Relaxed point defects in BaLaCuTe3 (Cmcm)

Each is one defect in a periodic cell, named by the atoms that it adds and removes. Nearby atoms may have rearranged, and its site needn't be the most stable one. Unless it was free, the lattice is the bulk crystal's, which may come from another functional.

La in place of one Te atom (Ba8Cu8La9Te23, charge +4, atomic moments summing to 0.3 μB), relaxed in r2SCAN:
48
Lattice="-6.8256 -7.4741 0 4.5504 0 11.9574 -11.3761 7.4741 0" pbc="T T T"
La -9.103 0.12 0.029
Te -15.945 2.077 0.682
Te -11.413 2.115 0.806
Te -6.788 2.193 0.815
Te -9.045 -5.403 1.073
Ba -6.741 -3.486 2.514
Cu -15.985 0.37 2.678
Ba -13.68 3.745 2.827
Te -13.671 -1.004 2.932
Cu -11.389 0.55 2.937
Ba -9.134 3.796 2.917
Ba -11.373 -3.564 3.019
Te -0.051 -1.058 2.978
Te -9.067 -0.95 2.962
Te -4.48 -0.858 3.011
Cu -6.782 0.613 2.95
Cu -2.155 0.547 3.207
Te -4.632 -5.602 4.838
Te -11.45 2.111 5.09
Te -6.873 2.195 5.081
Te -1.96 2.35 5.231
La -9.168 0.118 5.896
La -4.473 0.39 5.879
La -0.135 -0.284 5.978
La -13.589 -0.12 5.959
La -6.008 -3.677 6.66
Te -11.249 -2.144 6.848
Te -9.155 5.374 6.838
Te -2.879 -2.314 6.898
Te 0.222 1.331 8.745
Cu 2.316 -0.461 8.927
Te -13.572 0.908 8.927
Te -9.164 1.027 8.91
Te -4.695 1.068 8.932
Cu -2.986 -0.823 8.975
Cu -11.379 -0.606 8.998
Ba -11.403 3.656 8.958
Ba -6.902 3.757 8.981
Cu -6.93 -0.159 9.256
Ba -2.44 3.618 9.3
Ba -4.216 -4.082 10.009
Te -6.791 -2.075 10.911
Te 2.169 -2.036 11.048
Te -2.122 -1.873 11.154
Te -4.6 5.347 11.166
La -9.117 -0.012 11.917
La 0.076 0.184 11.92
La -6.829 7.381 11.927

La in place of one Te atom (Ba8Cu8La9Te23, charge -2, atomic moments summing to 0.3 μB), relaxed in r2SCAN:
48
Lattice="-6.8256 -7.4741 0 4.5504 0 11.9574 -11.3761 7.4741 0" pbc="T T T"
La -9.1 -0.105 -0.001
La -11.338 7.355 0.038
La -13.673 -0.324 0.502
Te -9.026 -5.467 0.733
Te -6.824 2.025 0.683
Te -11.468 1.875 0.931
Te -15.889 1.869 1.054
Ba -11.243 -3.777 2.548
Ba -9.228 3.674 2.561
Cu -6.793 0.438 2.791
Ba -6.805 -3.736 2.886
Te -4.551 -1.03 2.926
Cu -2.285 0.465 2.887
Ba -2.313 -3.75 2.98
Te -8.996 -1.067 3.008
Te -0.129 -1.135 2.985
Cu -12.336 0.516 3.247
Cu -14.931 0.514 3.299
La -6.795 5.449 4.395
Te -6.843 2.164 4.865
Te -2.284 2.134 4.986
Te -11.233 2.384 5.139
Te -4.643 -5.105 5.217
La -4.56 0.084 5.902
La 0.079 0.074 5.86
La -9.178 0.118 5.997
La -13.614 0.461 6.022
Te -11.453 -2.026 6.829
Te -6.865 -1.981 6.804
Te -2.258 -1.976 6.776
Te -8.976 5.501 6.815
Ba -4.554 -3.708 8.781
Ba -11.328 3.722 8.766
Ba -9.106 -3.736 8.869
Cu -2.293 -0.45 8.921
Cu 2.315 -0.385 8.937
Te 0.008 1.059 8.9
Cu -6.851 -0.483 8.98
Cu -11.448 -0.443 8.969
Te -4.567 1.032 8.956
Ba -6.856 3.639 8.968
Te -13.625 1.134 9.101
Te -9.136 0.934 9.158
Te -2.262 -2.148 10.969
Te -4.567 5.274 11.045
Te -9.114 5.352 10.979
Te -6.818 -2.187 11.058
La 0.002 -0.056 11.87

La in place of one Ba atom (Ba7Cu8La9Te24, charge +1), loosely relaxed in r2SCAN:
48
Lattice="-6.8256 -7.4741 0 4.5504 0 11.9574 -11.3761 7.4741 0" pbc="T T T"
La -9.079 -0.02 0.007
La -4.53 0.003 0.006
Te -9.019 -5.34 0.936
Te -4.649 -5.299 0.9
Te -11.344 2.059 0.852
Te -6.795 2.071 0.852
La -6.819 -3.823 2.982
Ba -11.416 -3.667 2.982
Te -8.977 -1.18 2.977
Te -4.622 -1.156 2.986
Te 0.012 -1.067 2.981
Te -13.698 -0.992 2.979
Cu -2.234 0.433 2.961
Cu -15.969 0.527 2.955
Cu -11.376 0.467 2.953
Cu -6.79 0.465 2.958
Ba -13.61 3.749 2.971
Ba -9.082 3.75 2.973
Te -4.653 -5.301 5.025
Te -2.203 2.121 5.009
Te -11.346 2.049 5.079
Te -6.806 2.065 5.086
La -13.666 0.028 5.982
La -9.084 -0.035 5.962
La -4.536 -0.001 5.96
La 0.003 -0.029 5.996
Te -11.399 -2.07 6.841
Te -6.8 -2.093 6.836
Te -9.097 5.398 6.848
Te -2.279 -2.101 6.851
Te -9.104 1.025 8.947
Ba -4.561 -3.741 9.005
Cu -11.4 -0.492 8.994
Cu -6.84 -0.506 8.986
Cu -2.28 -0.51 8.988
Cu 2.254 -0.495 8.993
Te -13.666 1.046 8.974
Te -4.538 1.014 8.964
Te -0.001 1.038 8.982
Ba -11.36 3.709 8.953
Ba -6.828 3.701 8.963
Ba -2.282 3.725 8.967
Te -6.858 -2.081 11.119
Te -2.247 -2.101 11.124
Te 2.265 -2.102 11.107
Te -4.55 5.385 11.105
La -9.117 0.031 11.94
La -6.835 7.433 11.939

La in place of one Cu atom (Ba8Cu7La9Te24, charge +2), loosely relaxed in r2SCAN:
48
Lattice="-6.8256 -7.4741 0 4.5504 0 11.9574 -11.3761 7.4741 0" pbc="T T T"
La -13.682 -0.034 0.031
Te -6.856 2.219 0.618
Te -9.078 -5.319 0.822
Te -15.896 2.105 0.835
Te -11.372 2.107 0.819
Ba -6.79 -3.866 2.974
Te -9.45 -1.142 3.007
Te -4.171 -1.145 2.969
Te -13.676 -1.026 3.01
Te 0.015 -0.994 2.961
La -6.814 0.285 2.952
Cu -15.912 0.501 2.964
Cu -11.527 0.581 2.966
Cu -2.102 0.612 2.953
Ba -13.568 3.617 2.98
Ba -4.609 3.707 2.978
Ba -9.168 3.879 2.983
Te -4.538 -5.372 5.106
Te -11.366 2.105 5.135
Te -2.264 2.124 5.115
Te -6.826 2.189 5.325
La 0.042 -0.011 5.946
La -13.684 0.008 5.998
La -4.373 -0.052 6.094
La -9.233 -0.01 6.143
Te -6.804 -2.025 6.749
Te -11.421 -2.105 6.867
Te -2.207 -2.12 6.934
Te -9.115 5.378 6.869
Cu -6.836 -0.511 8.932
Te 0.002 1.066 8.906
Ba -2.286 3.721 8.907
Ba -4.53 -3.773 8.981
Cu -11.394 -0.499 8.993
Cu -2.301 -0.488 9.021
Cu 2.256 -0.491 8.988
Te -13.652 1.044 8.967
Te -9.102 1.028 9.029
Te -4.557 1.061 8.958
Ba -6.841 3.708 8.968
Ba -11.368 3.687 9.056
Te -6.869 -2.126 11.033
Te -9.057 5.372 11.088
Te -4.558 5.356 11.084
Te -2.268 -1.99 11.216
La -4.713 -0.033 11.829
La 0.162 0.021 11.788
La -13.61 0.012 11.929

Cu in place of one Te atom (Ba8Cu9La8Te23, charge +1), loosely relaxed in r2SCAN:
48
Lattice="-6.8256 -7.4741 0 4.5504 0 11.9574 -11.3761 7.4741 0" pbc="T T T"
La -9.077 -0.004 0.006
La -4.55 0 0.005
Te -9.08 -5.387 0.849
Te -15.902 2.045 0.838
Te -11.391 2.063 0.872
Te -6.817 2.123 0.87
Cu -16.063 0.531 2.949
Ba -11.38 -3.678 2.988
Ba -6.809 -3.719 2.971
Ba -2.293 -3.725 2.977
Te 0 -1.05 2.985
Te -9.094 -1.034 2.997
Te -4.541 -1.026 2.986
Cu -13.654 -0.157 2.977
Cu -11.232 0.525 2.962
Cu -6.785 0.499 2.959
Cu -2.271 0.497 2.964
Ba -9.064 3.811 2.992
Te -4.52 -5.444 5.087
Te -11.391 2.04 5.088
Te -6.832 2.099 5.091
Te -2.262 2.084 5.097
La -13.653 -0.077 6.014
La -9.083 -0.019 5.987
La -4.547 -0.003 5.968
La -0.009 -0.022 5.989
Te -11.37 -2.11 6.839
Te -9.099 5.333 6.794
Te -6.823 -2.096 6.866
Te -2.288 -2.1 6.858
Cu 2.261 -0.548 8.934
Te -13.651 0.992 8.947
Ba -4.548 -3.784 8.991
Cu -11.396 -0.543 8.997
Cu -6.848 -0.519 9
Cu -2.287 -0.516 8.997
Te -9.117 1.001 8.989
Te -4.555 1.012 8.972
Te 0.009 1.008 8.967
Ba -11.379 3.709 8.974
Ba -6.837 3.684 8.967
Ba -2.269 3.669 8.965
Te -6.827 -2.114 11.132
Te -2.275 -2.108 11.117
Te 2.267 -2.106 11.08
Te -4.557 5.33 11.117
La -9.104 -0.074 11.921
La -6.83 7.443 11.955

Cu in place of one Te atom (Ba8Cu9La8Te23, charge +3), loosely relaxed in r2SCAN:
48
Lattice="-6.8256 -7.4741 0 4.5504 0 11.9574 -11.3761 7.4741 0" pbc="T T T"
La -4.495 -0.026 0.015
La -11.309 7.401 0.097
Te -11.335 2.036 0.641
Te -6.828 2.114 0.805
Te -8.978 -5.428 0.895
Te -15.445 1.785 1.384
Cu -13.094 1.343 2.424
Cu -10.781 0.5 2.619
Ba -9.197 3.7 2.831
Te -9.007 -1.201 2.882
Te -4.694 -0.888 3.012
Cu -2.318 0.498 3.035
Cu -6.927 0.589 2.952
Ba -4.497 3.581 2.959
Ba -6.794 -3.768 3.089
Te -0.042 -1.073 3.097
Cu -5.081 -6.809 3.405
Ba -2.488 -3.292 3.564
Te -11.655 1.767 4.664
Te -6.985 2.166 5.062
Te -2.307 2.105 5.16
Te -4.636 -5.358 5.436
La -9.153 -0.095 5.835
La -4.652 0.075 5.992
La -0.106 -0.014 6.102
La -13.781 -0.048 6.217
Te -11.46 -2.123 6.785
Te -6.867 -2.092 6.788
Te -9.157 5.317 6.844
Te -2.357 -2.112 6.88
Te -9.145 1.01 8.802
Ba -2.282 3.622 8.843
Ba -4.565 -3.841 8.942
Cu -11.403 -0.561 8.941
Cu -6.821 -0.546 8.925
Ba 0.005 -3.717 9.014
Cu -2.271 -0.552 9.027
Cu 2.247 -0.593 9.031
Te -4.549 0.996 8.965
Te -0.005 0.98 9.037
Ba -6.848 3.662 8.971
Te -13.616 0.991 9.071
Te -6.8 -2.18 11.034
Te -2.212 -2.192 11.125
Te -4.513 5.319 11.089
Te -9.035 5.348 11.176
La -9.007 -0.111 11.591
La -4.441 -0.105 11.858

Cu in place of one Te atom (Ba8Cu9La8Te23, charge -1), loosely relaxed in r2SCAN:
48
Lattice="-6.8256 -7.4741 0 4.5504 0 11.9574 -11.3761 7.4741 0" pbc="T T T"
La -4.581 0.026 0.003
La -9.097 0.014 0.08
La -13.646 -0.108 0.283
Te -9.125 -5.354 0.819
Te -15.942 2.059 0.836
Te -6.814 2.167 0.889
Te -11.347 2.056 0.951
Ba -6.802 -3.752 2.949
Te -0.095 -0.983 2.924
Ba -2.279 -3.736 2.976
Ba -11.359 -3.502 2.991
Te -4.546 -1.021 2.99
Cu -13.575 -0.771 2.982
Cu -11.369 0.212 2.97
Cu -15.743 0.264 2.96
Cu -2.306 0.539 2.952
Cu -6.742 0.552 2.979
Ba -9.073 3.986 3.003
Te -8.948 -1.008 3.064
Te -11.366 2.055 5.032
Te -4.569 -5.412 5.081
Te -2.29 2.126 5.084
Te -6.821 2.155 5.11
La -13.651 -0.115 5.676
La -0.025 -0.001 5.93
La -4.548 0.048 5.981
La -9.119 0.064 6.044
Te -11.361 -2.089 6.845
Te -9.141 5.334 6.783
Te -6.818 -2.061 6.863
Te -2.305 -2.077 6.858
Te -13.674 0.944 8.796
Cu 2.233 -0.531 8.915
Ba -4.543 -3.795 8.957
Cu -11.385 -0.529 9.002
Cu -6.816 -0.5 9
Cu -2.293 -0.488 8.996
Te -4.549 1.04 9.006
Te -0.017 1.033 8.952
Ba -11.408 3.652 8.972
Ba -6.84 3.714 8.967
Ba -2.292 3.751 9.007
Te -9.099 0.97 9.131
Te -6.795 -2.11 11.118
Te -2.29 -2.086 11.103
Te 2.233 -2.078 11.066
Te -4.591 5.367 11.142
La -2.297 -7.437 11.87

Cu in place of one Te atom (Ba8Cu9La8Te23, charge -3), relaxed in r2SCAN:
48
Lattice="-6.8256 -7.4741 0 4.5504 0 11.9574 -11.3761 7.4741 0" pbc="T T T"
La -4.564 0.048 0.002
La -9.083 0.049 0.082
La -13.625 -0.153 0.44
Te -9.133 -5.323 0.846
Te -15.964 2.081 0.809
Te -11.305 2.108 0.893
Te -6.798 2.161 0.906
Ba -6.809 -3.718 2.949
Te -0.121 -1.009 2.916
Ba -11.39 -3.418 3.004
Te -4.534 -1.03 2.996
Cu -13.648 -0.923 2.973
Cu -15.747 0.287 2.952
Cu -11.561 0.303 2.973
Cu -2.306 0.529 2.953
Cu -6.75 0.555 3.015
Ba -13.649 3.632 2.974
Ba -9.085 4.008 3.025
Te -8.981 -0.962 3.07
Te -4.597 -5.382 5.103
Te -11.33 2.104 5.139
Te -2.295 2.136 5.066
Te -6.798 2.177 5.138
La -13.642 -0.148 5.505
La -0.007 0.017 5.903
La -4.553 0.07 5.983
La -9.086 0.103 6.087
Te -11.335 -2.078 6.844
Te -9.147 5.374 6.8
Te -2.289 -2.068 6.861
Te -6.789 -2.041 6.882
Te -13.685 0.94 8.757
Cu 2.184 -0.501 8.926
Te -0.037 1.064 8.938
Ba -11.383 3.614 8.922
Ba -6.845 3.734 8.949
Ba -4.534 -3.782 8.958
Ba -9.084 -3.657 9.016
Cu -11.391 -0.494 8.992
Cu -6.798 -0.453 9.006
Cu -2.296 -0.48 8.994
Te -4.523 1.082 9.002
Te -9.086 0.979 9.187
Te 2.221 -2.088 11.045
Te -6.764 -2.088 11.117
Te -2.259 -2.09 11.091
Te -4.591 5.379 11.112
La -2.302 -7.42 11.855

Cu in place of one Te atom (Ba8Cu9La8Te23, charge +2, atomic moments summing to 0.5 μB), loosely relaxed in r2SCAN:
48
Lattice="-6.8256 -7.4741 0 4.5504 0 11.9574 -11.3761 7.4741 0" pbc="T T T"
La -9.117 -0.048 0.008
Te -9.043 -5.407 0.838
Te -6.865 2.108 0.849
Te -15.747 1.995 0.974
Te -11.554 1.962 1.008
Cu -13.579 0.746 2.664
Ba -6.8 -3.713 2.981
Te -9.101 -1.09 2.998
Te -4.595 -0.952 2.995
Te 0.076 -0.994 3.006
Cu -6.865 0.528 2.958
Cu -2.253 0.503 2.967
Ba -9.137 3.723 2.982
Ba -4.508 3.665 2.965
Ba -2.288 -3.48 3.141
Cu -11.121 0.526 3.094
Cu -16.026 0.592 3.104
Te -11.413 2.067 5.14
Te -6.859 2.113 5.095
Te -2.26 2.086 5.108
Te -4.508 -5.358 5.18
La -13.663 -0.054 6
La -9.094 -0.048 5.967
La -4.562 0.012 5.996
La -0.005 0.011 6.009
Te -11.399 -2.116 6.793
Te -6.821 -2.101 6.84
Te -2.286 -2.082 6.838
Te -9.101 5.358 6.791
Ba -4.542 -3.802 8.949
Te -13.631 0.984 8.948
Ba -2.281 3.632 8.892
Ba -11.384 3.733 8.949
Ba -6.852 3.676 8.893
Cu -11.408 -0.581 8.972
Cu -6.864 -0.548 8.992
Cu -2.295 -0.515 9.001
Cu 2.277 -0.548 8.964
Te -9.135 0.992 8.958
Te -4.585 0.995 8.994
Te 0.011 0.997 8.984
Te -6.826 -2.177 11.097
Te -2.28 -2.123 11.112
Te 2.289 -2.117 11.097
Te -4.593 5.27 11.086
La -9.121 -0.194 11.791
La -6.803 7.437 11.949
La 0.002 -0.007 11.953

Cu in place of one Te atom (Ba8Cu9La8Te23, charge -2, atomic moments summing to 0.4 μB), relaxed in r2SCAN:
48
Lattice="-6.8256 -7.4741 0 4.5504 0 11.9574 -11.3761 7.4741 0" pbc="T T T"
La -4.563 0.04 -0.001
La -9.091 0.038 0.072
La -13.633 -0.123 0.41
Te -9.127 -5.328 0.837
Te -15.952 2.086 0.814
Te -11.319 2.105 0.906
Te -6.803 2.164 0.902
Ba -6.808 -3.715 2.948
Te -0.117 -1.005 2.912
Ba -11.389 -3.433 3.005
Te -4.537 -1.027 2.994
Cu -13.641 -0.862 2.985
Cu -15.776 0.285 2.951
Cu -11.503 0.284 2.985
Cu -2.309 0.535 2.953
Cu -6.747 0.557 3.005
Ba -13.651 3.678 2.977
Ba -9.078 4.005 3.017
Te -8.972 -0.973 3.065
Te -4.588 -5.387 5.092
Te -11.341 2.107 5.12
Te -2.289 2.134 5.071
Te -6.802 2.173 5.13
La -13.644 -0.127 5.555
La -0.012 0.009 5.906
La -4.542 0.058 5.987
La -9.1 0.09 6.081
Te -11.349 -2.08 6.841
Te -9.139 5.368 6.801
Te -2.288 -2.068 6.857
Te -6.8 -2.046 6.875
Te -13.682 0.946 8.766
Cu 2.19 -0.501 8.926
Te -0.036 1.055 8.934
Ba -11.395 3.619 8.932
Ba -4.532 -3.784 8.959
Ba -9.097 -3.678 9.009
Cu -11.392 -0.501 8.993
Cu -6.795 -0.467 9.004
Cu -2.3 -0.483 8.992
Te -4.53 1.076 9.003
Ba -6.835 3.722 8.958
Te -9.087 0.975 9.175
Te -6.781 -2.085 11.128
Te -2.268 -2.084 11.094
Te 2.229 -2.082 11.052
Te -4.581 5.382 11.122
La -2.293 -7.422 11.854

Cu in place of one Ba atom (Ba7Cu9La8Te24, charge -1), relaxed in r2SCAN:
48
Lattice="-6.8256 -7.4741 0 4.5504 0 11.9574 -11.3761 7.4741 0" pbc="T T T"
La -13.656 -0.001 0.012
La -11.377 7.379 0.044
La -4.513 0.021 0.073
La -9.129 0.064 0.098
Cu -6.801 -4.325 0.28
Te -9.04 -5.381 0.869
Te -15.956 2.067 0.882
Te -11.418 2.137 0.898
Te -6.785 2.137 0.879
Ba -11.25 -3.667 3.047
Te -0.028 -1.074 3.02
Te -13.632 -1.007 2.997
Te -9.022 -1.023 3.017
Te -4.597 -1.007 2.996
Cu -15.969 0.486 3.047
Cu -11.216 0.504 2.995
Cu -2.342 0.483 3.028
Cu -6.805 0.57 3.008
Ba -9.086 3.783 3.023
Ba -2.406 -3.676 3.065
Te -11.377 2.107 5.129
Te -6.817 2.144 5.15
Te -2.265 2.092 5.147
Te -4.556 -5.39 5.152
La -13.665 0.017 5.99
La -9.076 0.007 5.967
La -4.548 0.015 5.959
La -0.007 0.069 5.968
Te -2.283 -2.108 6.832
Te -11.364 -2.082 6.868
Te -6.831 -2.055 6.932
Te -9.11 5.387 6.862
Cu -2.297 -0.484 8.892
Ba -11.387 3.719 8.95
Ba -4.576 -3.763 8.967
Cu -11.406 -0.489 8.991
Cu -6.845 -0.486 9.037
Cu 2.255 -0.509 8.994
Te -13.665 1.024 9.014
Te -9.12 1.046 8.988
Te -4.541 1.026 9.007
Te -0.01 1.011 9.011
Ba -6.825 3.7 8.956
Ba -2.257 3.699 8.972
Te 2.245 -2.123 11.101
Te -2.29 -2.032 11.111
Te -4.536 5.36 11.095
Te -6.817 -2.074 11.156

Cu in place of one La atom (Ba8Cu9La7Te24, charge -2), loosely relaxed in r2SCAN:
48
Lattice="-6.8256 -7.4741 0 4.5504 0 11.9574 -11.3761 7.4741 0" pbc="T T T"
La -13.732 -0.002 0.05
La -9.1 -0.008 0.029
La -4.545 -0.027 0.004
Te -9.091 -5.443 0.813
Te -15.775 2.149 0.909
Te -11.327 2.073 0.902
Te -6.823 2.078 0.858
Te 0.041 -0.909 2.821
Ba -6.757 -3.864 2.851
Ba -11.341 -3.736 2.915
Ba -9.101 3.883 2.923
Ba -2.188 -3.63 3.007
Te -9.045 -1.091 3.017
Te -4.56 -1.053 3.011
Cu -15.844 0.541 3.008
Cu -11.277 0.48 3.023
Cu -6.796 0.484 2.961
Cu -2.265 0.486 2.991
Te -13.577 -1.016 3.077
Te -11.317 2.094 5.142
Te -6.799 2.092 5.07
Te -2.256 2.096 5.098
Te -4.502 -5.365 5.18
La 0.032 -0.057 5.848
La -9.053 0.005 5.998
La -4.524 0.01 5.979
La -13.609 0.042 6.094
Te -11.329 -2.088 6.846
Te -6.781 -2.097 6.885
Te -2.274 -2.098 6.879
Te -9.058 5.356 6.853
Cu 2.161 -0.547 8.925
Te -0.044 0.993 8.93
Ba -4.515 -3.883 8.995
Cu -11.231 -0.553 9.008
Cu -6.793 -0.512 9.002
Cu -2.333 -0.508 9.014
Te -9.02 1.058 8.984
Te -4.555 1.052 8.98
Ba -11.363 3.668 9.04
Ba -2.259 3.718 9.018
Te -13.55 0.944 9.133
Ba -6.779 3.854 9.155
Te -6.789 -2.099 11.121
Te -2.31 -2.128 11.11
Cu 3.075 0.349 11.052
Te -4.459 5.358 11.131
Te 2.229 -2.095 11.168

Cu in place of one La atom (Ba8Cu9La7Te24, charge -1, atomic moments summing to 0.7 μB), relaxed in r2SCAN:
48
Lattice="-6.8256 -7.4741 0 4.5504 0 11.9574 -11.3761 7.4741 0" pbc="T T T"
La -13.705 -0.03 0.031
La -9.114 -0.016 0.018
Te -9.082 -5.458 0.817
Te -11.341 2.075 0.907
Te -6.828 2.085 0.863
Te -15.789 2.159 0.914
Te 0.072 -0.855 2.81
Ba -6.763 -3.832 2.904
Ba -11.342 -3.722 2.931
Ba -9.101 3.873 2.929
Ba -2.189 -3.623 3.003
Te -9.051 -1.076 3.009
Te -4.538 -1.035 2.995
Cu -11.289 0.496 3.035
Cu -6.794 0.484 2.962
Cu -2.235 0.468 2.979
Cu -15.85 0.572 3.018
Te -13.595 -0.999 3.077
Te -11.32 2.115 5.147
Te -6.807 2.105 5.066
Te -2.255 2.088 5.095
Te -4.493 -5.347 5.187
La 0.035 -0.039 5.867
La -9.05 0 6.001
La -4.535 0.019 5.994
La -13.606 0.036 6.095
Te -11.33 -2.097 6.845
Te -6.778 -2.103 6.876
Te -2.253 -2.097 6.861
Te -9.074 5.362 6.853
Cu 2.129 -0.563 8.947
Te -0.042 0.998 8.918
Ba -4.516 -3.871 8.963
Cu -11.251 -0.559 9.009
Cu -6.783 -0.522 9.001
Cu -2.313 -0.509 9.001
Te -9.028 1.036 8.996
Te -4.546 1.047 8.988
Ba -11.353 3.66 9.016
Ba -2.264 3.728 9.023
Te -13.567 0.908 9.148
Ba -6.776 3.823 9.124
Te -6.792 -2.12 11.114
Te -2.302 -2.136 11.091
Cu 3.106 0.319 11.094
Te -4.469 5.356 11.128
Te 2.239 -2.117 11.168
La -0.027 -0.028 11.949
